Relaxed structures: Fm-3m Al(100) on Cmc21 WP2(010)

16 cells of Al(100) on 8 of WP2(010), with [010] along [20-1]; the film is strained by +1.4% and −1.7% in the plane and +0.4% along its normal. The learned potential PET-MAD placed the film on the substrate, for up to three pairs of terminations. DFT then relaxed up to 6 Å on each side of the interface, with the rest of the substrate held and the rest of the film rigid, and the same atoms of each slab alone.

The strained slab of Fm-3m Al(100) alone (Al96), relaxed in r2SCAN+rVV10:
96
Lattice="6.3431 4.9722 0 -12.6863 9.9445 0 0 0 24" pbc="T T F"
Al 0.501 1.669 6.883
Al -2.274 1.979 6.883
Al 3.672 4.155 6.883
Al 0.897 4.466 6.883
Al -1.878 4.776 6.883
Al -4.653 5.087 6.883
Al 1.294 7.262 6.883
Al -1.481 7.573 6.883
Al -4.256 7.884 6.883
Al -7.032 8.195 6.883
Al -9.807 8.505 6.883
Al -1.085 10.37 6.883
Al -3.86 10.681 6.883
Al -6.635 10.992 6.883
Al -9.41 11.302 6.883
Al -6.239 13.789 6.883
Al 2.087 2.912 8.915
Al -0.688 3.222 8.915
Al -3.464 3.533 8.915
Al 5.258 5.398 8.915
Al 2.483 5.709 8.915
Al -0.292 6.019 8.915
Al -3.067 6.33 8.915
Al -5.842 6.641 8.915
Al -8.617 6.952 8.915
Al 0.104 8.816 8.915
Al -2.671 9.127 8.915
Al -5.446 9.438 8.915
Al -8.221 9.748 8.915
Al -10.996 10.059 8.915
Al -5.049 12.235 8.915
Al -7.824 12.545 8.915
Al 0.501 1.669 10.957
Al -2.274 1.98 10.957
Al 3.673 4.155 10.957
Al 0.897 4.466 10.957
Al -1.878 4.777 10.957
Al -4.653 5.087 10.957
Al 1.294 7.263 10.957
Al -1.481 7.573 10.957
Al -4.256 7.884 10.957
Al -7.031 8.195 10.957
Al -9.807 8.506 10.957
Al -1.085 10.37 10.957
Al -3.86 10.681 10.957
Al -6.635 10.992 10.957
Al -9.41 11.303 10.957
Al -6.239 13.789 10.957
Al 2.087 2.912 13.011
Al -0.688 3.223 13.011
Al -3.463 3.534 13.011
Al 5.259 5.398 13.011
Al 2.484 5.709 13.011
Al -0.291 6.02 13.011
Al -3.066 6.331 13.011
Al -5.842 6.641 13.011
Al -8.617 6.952 13.011
Al 0.105 8.817 13.011
Al -2.67 9.127 13.011
Al -5.445 9.438 13.011
Al -8.22 9.749 13.011
Al -10.995 10.06 13.011
Al -5.049 12.235 13.011
Al -7.824 12.546 13.011
Al 0.5 1.668 15.028
Al -2.275 1.979 15.028
Al 3.671 4.154 15.028
Al 0.896 4.465 15.028
Al -1.879 4.776 15.028
Al -4.654 5.087 15.028
Al 1.293 7.262 15.028
Al -1.482 7.573 15.028
Al -4.258 7.883 15.028
Al -7.033 8.194 15.028
Al -9.808 8.505 15.028
Al -1.086 10.37 15.028
Al -3.861 10.68 15.028
Al -6.636 10.991 15.028
Al -9.411 11.302 15.028
Al -6.24 13.788 15.028
Al 2.086 2.91 17.062
Al -0.689 3.22 17.062
Al -3.464 3.531 17.062
Al 5.258 5.396 17.062
Al 2.483 5.706 17.062
Al -0.292 6.017 17.062
Al -3.067 6.328 17.062
Al -5.843 6.639 17.062
Al -8.618 6.949 17.062
Al 0.104 8.814 17.062
Al -2.671 9.125 17.062
Al -5.446 9.435 17.062
Al -8.221 9.746 17.062
Al -10.996 10.057 17.062
Al -5.05 12.232 17.062
Al -7.825 12.543 17.062
